Relaxed structures: Li2PdBr6

One point defect at a time was put into Li2PdBr6: Li vacancy; Br vacancy; Li-on-Br antisite. The perfect cell has 27 atoms. Its lattice was held, and the atoms relaxed.

Li2PdBr6 (P-31m), relaxed in r2SCAN+D3(BJ) (our DFT code):
{"group": "P-31m", "cell": {"a": 6.481, "c": 6.26}, "sites": [["Br", "6k", 0, 0.312, 0.2319], ["Li", "2c", "1/3", "2/3", 0], ["Pd", "1a", 0, 0, 0]]}

Li2PdBr6 (P-31m), relaxed in r2SCAN+rVV10 (our DFT code):
{"group": "P-31m", "cell": {"a": 6.477, "c": 6.25}, "sites": [["Br", "6k", 0, 0.3119, 0.2325], ["Li", "2c", "1/3", "2/3", 0], ["Pd", "1a", 0, 0, 0]]}

Li2PdBr6 (P-31m), relaxed in LDA (SIESTA):
{"group": "P-31m", "cell": {"a": 6.305, "c": 6.019}, "sites": [["Br", "6k", 0, 0.3167, 0.242], ["Li", "2c", "1/3", "2/3", 0], ["Pd", "1a", 0, 0, 0]]}

A neutral Li vacancy in Li2PdBr6 (P-31m), 27-atom cell, spin-polarized, relaxed in r2SCAN+D3(BJ) (our DFT code):
{"group": "R32", "cell": {"a": 11.225, "c": 18.781}, "sites": [["Br", "18f", 0.1031, 0.5616, 0.0906], ["Br", "18f", 0.1036, 0.5628, 0.7557], ["Br", "18f", 0.1038, 0.8749, 0.7561], ["Li", "6c", 0, 0, 0.1663], ["Li", "9e", 0, 0.333, 0.5], ["Pd", "9e", 0, 0.6669, 0.5]]}

A neutral Li vacancy in Li2PdBr6 (P-31m), 27-atom cell, spin-polarized, relaxed in rVV10 (our DFT code):
{"group": "R32", "cell": {"a": 11.312, "c": 18.624}, "sites": [["Br", "18f", 0.1049, 0.5609, 0.7538], ["Br", "18f", 0.1049, 0.877, 0.7538], ["Br", "18f", 0.1055, 0.5605, 0.0881], ["Li", "6c", 0, 0, 0.1668], ["Li", "9e", 0, 0.3328, 0.5], ["Pd", "9e", 0, 0.6678, 0.5]]}

A neutral Li vacancy in Li2PdBr6 (P-31m), 27-atom cell, spin-polarized, relaxed in r2SCAN+rVV10 (our DFT code):
{"group": "R32", "cell": {"a": 11.218, "c": 18.752}, "sites": [["Br", "18f", 0.1033, 0.5624, 0.7555], ["Br", "18f", 0.1034, 0.5618, 0.0899], ["Br", "18f", 0.1035, 0.8747, 0.756], ["Li", "6c", 0, 0, 0.1663], ["Li", "9e", 0, 0.3325, 0.5], ["Pd", "9e", 0, 0.6675, 0.5]]}

A neutral Li vacancy in Li2PdBr6 (P-31m), 27-atom cell, spin-polarized, relaxed in LDA (SIESTA) (doubtful):
{"group": "R32", "cell": {"a": 10.92, "c": 18.056}, "sites": [["Br", "18f", 0.1044, 0.5603, 0.7524], ["Br", "18f", 0.1044, 0.877, 0.753], ["Br", "18f", 0.1058, 0.8802, 0.4202], ["Li", "6c", 0, 0, 0.1659], ["Li", "9e", 0, 0.3339, 0.5], ["Pd", "9e", 0, 0.669, 0.5]]}

A neutral Br vacancy in Li2PdBr6 (P-31m), 27-atom cell, spin-polarized, relaxed in r2SCAN+D3(BJ) (our DFT code):
26
Lattice="-3.2403 -5.6124 6.2603 6.4807 0 6.2603 -3.2403 5.6124 6.2603" pbc="T T T"
Br 4.326 0 4.702
Br 1.025 -1.715 4.766
Br -2.03 0 4.826
Br 1.025 1.715 4.766
Br -2.181 -3.873 4.858
Br -2.181 3.873 4.858
Li 0.063 -3.584 6.163
Pd 6.433 0 6.213
Li 0.063 3.584 6.163
Li 3.296 -1.839 6.269
Pd 0.009 0 6.253
Li 3.296 1.839 6.269
Br -1.003 -1.741 7.723
Br 2.034 0 7.711
Br -1.003 1.741 7.723
Br 0.974 -1.748 11.09
Br 0.974 1.748 11.09
Br -2.117 0 11.163
Li 3.222 -1.891 12.528
Pd -0.041 0 12.546
Li 3.222 1.891 12.528
Br 2.302 -3.883 13.99
Br -1.061 -1.76 13.981
Br 1.988 0 13.979
Br -1.061 1.76 13.981
Br 2.302 3.883 13.99

A neutral Br vacancy in Li2PdBr6 (P-31m), 27-atom cell, spin-polarized, relaxed in rVV10 (our DFT code):
26
Lattice="-3.2656 -5.6562 6.2079 6.5312 0 6.2079 -3.2656 5.6562 6.2079" pbc="T T T"
Br 4.328 0 4.626
Br 1.053 -1.748 4.683
Br -2.071 0 4.745
Br 1.053 1.748 4.683
Br -2.186 -3.882 4.77
Br -2.186 3.882 4.77
Li 0.056 -3.612 6.116
Li 0.056 3.612 6.116
Li 3.323 -1.856 6.227
Pd 0.012 0 6.202
Li 3.323 1.856 6.227
Br -1.029 -1.776 7.701
Br 2.079 0 7.694
Br -1.029 1.776 7.701
Br 0.994 -1.787 10.96
Br -2.171 0 11.041
Br 0.994 1.787 10.96
Li 3.247 -1.901 12.422
Pd -0.043 0 12.443
Li 3.247 1.901 12.422
Br 2.326 -3.897 13.913
Br -1.086 -1.799 13.905
Br 2.03 0 13.903
Br -1.086 1.799 13.905
Br 2.326 3.897 13.913
Pd -0.035 0 18.572

A neutral Br vacancy in Li2PdBr6 (P-31m), 27-atom cell, spin-polarized, relaxed in r2SCAN+rVV10 (our DFT code):
26
Lattice="-3.2383 -5.6089 6.2505 6.4766 0 6.2505 -3.2383 5.6089 6.2505" pbc="T T T"
Br 4.322 0 4.691
Br -2.18 -3.87 4.845
Br 1.024 -1.716 4.759
Br -2.028 0 4.814
Br 1.024 1.716 4.759
Br -2.18 3.87 4.845
Li 0.059 -3.586 6.159
Pd 0.008 0 6.245
Li 0.059 3.586 6.159
Li 3.294 -1.837 6.259
Li 3.294 1.837 6.259
Br -1.005 -1.739 7.715
Br 2.032 0 7.703
Br -1.005 1.739 7.715
Br 0.973 -1.748 11.068
Br -2.115 0 11.142
Br 0.973 1.748 11.068
Li 3.22 -1.891 12.507
Pd -0.039 0 12.526
Li 3.22 1.891 12.507
Br 2.3 -3.881 13.971
Br -1.056 -1.76 13.963
Br 1.989 0 13.959
Br -1.056 1.76 13.963
Br 2.3 3.881 13.971
Pd -0.046 0 18.703

A neutral Br vacancy in Li2PdBr6 (P-31m), 27-atom cell, spin-polarized, relaxed in LDA (SIESTA):
26
Lattice="-3.1523 -5.46 6.0188 6.3047 0 6.0188 -3.1523 5.46 6.0188" pbc="T T T"
Br 1.027 -1.702 4.548
Br 4.176 0 4.475
Br 1.027 1.702 4.548
Br -2.12 -3.739 4.572
Br -1.985 0 4.561
Br -2.12 3.739 4.572
Li 0.018 -3.523 5.99
Pd 0.012 0 6.021
Li 0.018 3.523 5.99
Li 3.203 -1.797 6.056
Li 3.203 1.797 6.056
Br -1.02 -1.708 7.49
Br 2.003 0 7.497
Br -1.02 1.708 7.49
Br 0.959 -1.734 10.594
Br 0.959 1.734 10.594
Br -2.096 0 10.677
Li 3.138 -1.825 12.018
Li 3.138 1.825 12.018
Pd -0.034 0 12.052
Br 2.27 -3.76 13.502
Br -1.026 -1.739 13.505
Br 1.977 0 13.479
Br -1.026 1.739 13.505
Br 2.27 3.76 13.502
Pd -0.029 0 17.984

A neutral Li-on-Br antisite in Li2PdBr6 (P-31m), 27-atom cell, relaxed in r2SCAN+D3(BJ) (our DFT code):
27
Lattice="-3.2403 -5.6124 6.2603 6.4807 0 6.2603 -3.2403 5.6124 6.2603" pbc="T T T"
Li 1.934 0 3.247
Br 4.092 0 4.316
Br 0.91 -1.765 4.714
Br 0.91 1.765 4.714
Br -2.164 -3.891 4.849
Br -2.083 0 4.827
Br -2.164 3.891 4.849
Pd -0.023 0 6.226
Br 2.067 0 7.601
Br -0.996 -1.741 7.702
Br -0.996 1.741 7.702
Br 1.008 -1.76 11.012
Br 1.008 1.76 11.012
Br -2.097 0 11.053
Li 0.208 -3.866 12.377
Li -3.223 -1.94 12.373
Pd -0.023 0 12.448
Li -3.223 1.94 12.373
Li 0.208 3.866 12.377
Li 3.213 -1.93 12.494
Li 3.213 1.93 12.494
Pd -6.357 0 12.567
Br -1.048 -1.781 13.852
Br 1.971 0 13.924
Br -1.048 1.781 13.852
Br 2.354 -3.886 13.989
Br 2.354 3.886 13.989

A neutral Li-on-Br antisite in Li2PdBr6 (P-31m), 27-atom cell, relaxed in rVV10 (our DFT code):
27
Lattice="-3.2656 -5.6562 6.2079 6.5312 0 6.2079 -3.2656 5.6562 6.2079" pbc="T T T"
Li 1.911 0 3.152
Br 4.107 0 4.226
Br 0.929 -1.804 4.641
Br 0.929 1.804 4.641
Br -2.122 0 4.748
Br -2.169 -3.907 4.773
Br -2.169 3.907 4.773
Pd -0.021 0 6.187
Br 2.121 0 7.582
Br -1.025 -1.781 7.69
Br -1.025 1.781 7.69
Br 1.037 -1.799 10.881
Br -2.148 0 10.95
Br 1.037 1.799 10.881
Li 0.194 -3.896 12.256
Li -3.247 -1.961 12.297
Pd -0.012 0 12.348
Li -3.247 1.961 12.297
Li 0.194 3.896 12.256
Li 3.241 -1.93 12.39
Li 3.241 1.93 12.39
Pd -6.402 0 12.466
Br -1.048 -1.83 13.777
Br -1.048 1.83 13.777
Br 2.359 -3.899 13.905
Br 2.022 0 13.857
Br 2.359 3.899 13.905

A neutral Li-on-Br antisite in Li2PdBr6 (P-31m), 27-atom cell, relaxed in r2SCAN+rVV10 (our DFT code):
27
Lattice="-3.2383 -5.6089 6.2505 6.4766 0 6.2505 -3.2383 5.6089 6.2505" pbc="T T T"
Li 1.929 0 3.227
Br 4.092 0 4.31
Br 0.913 -1.766 4.711
Br 0.913 1.766 4.711
Br -2.166 -3.888 4.833
Br -2.078 0 4.813
Br -2.166 3.888 4.833
Pd -0.022 0 6.219
Br 2.064 0 7.598
Br -1 -1.74 7.694
Br -1 1.74 7.694
Br 1.007 -1.759 10.99
Br -2.095 0 11.033
Br 1.007 1.759 10.99
Li 0.203 -3.862 12.361
Li -3.226 -1.936 12.359
Pd -0.022 0 12.428
Li -3.226 1.936 12.359
Li 0.203 3.862 12.361
Li 3.211 -1.927 12.47
Pd -6.353 0 12.543
Li 3.211 1.927 12.47
Br -1.043 -1.781 13.835
Br -1.043 1.781 13.835
Br 1.973 0 13.903
Br 2.356 -3.884 13.97
Br 2.356 3.884 13.97

A neutral Li-on-Br antisite in Li2PdBr6 (P-31m), 27-atom cell, relaxed in LDA (SIESTA):
27
Lattice="-3.1523 -5.46 6.0188 6.3047 0 6.0188 -3.1523 5.46 6.0188" pbc="T T T"
Li 1.565 0 2.842
Br 3.912 0 4.021
Br -2.111 -3.765 4.563
Br 0.935 -1.774 4.569
Br -1.998 0 4.564
Br 0.935 1.774 4.569
Br -2.111 3.765 4.563
Li -0.025 -3.612 5.993
Pd 0.001 0 6.032
Li -0.025 3.612 5.993
Br 2.059 0 7.419
Br -1.014 -1.721 7.49
Br -1.014 1.721 7.49
Br 1.016 -1.749 10.525
Br 1.016 1.749 10.525
Br -2.066 0 10.616
Li 0.161 -3.77 11.879
Li 0.161 3.77 11.879
Li 3.157 -1.847 11.987
Pd -6.193 0 12.043
Pd 0.017 0 11.967
Li 3.157 1.847 11.987
Br -0.955 -1.777 13.389
Br 2 0 13.43
Br -0.955 1.777 13.389
Br 2.34 -3.764 13.516
Br 2.34 3.764 13.516
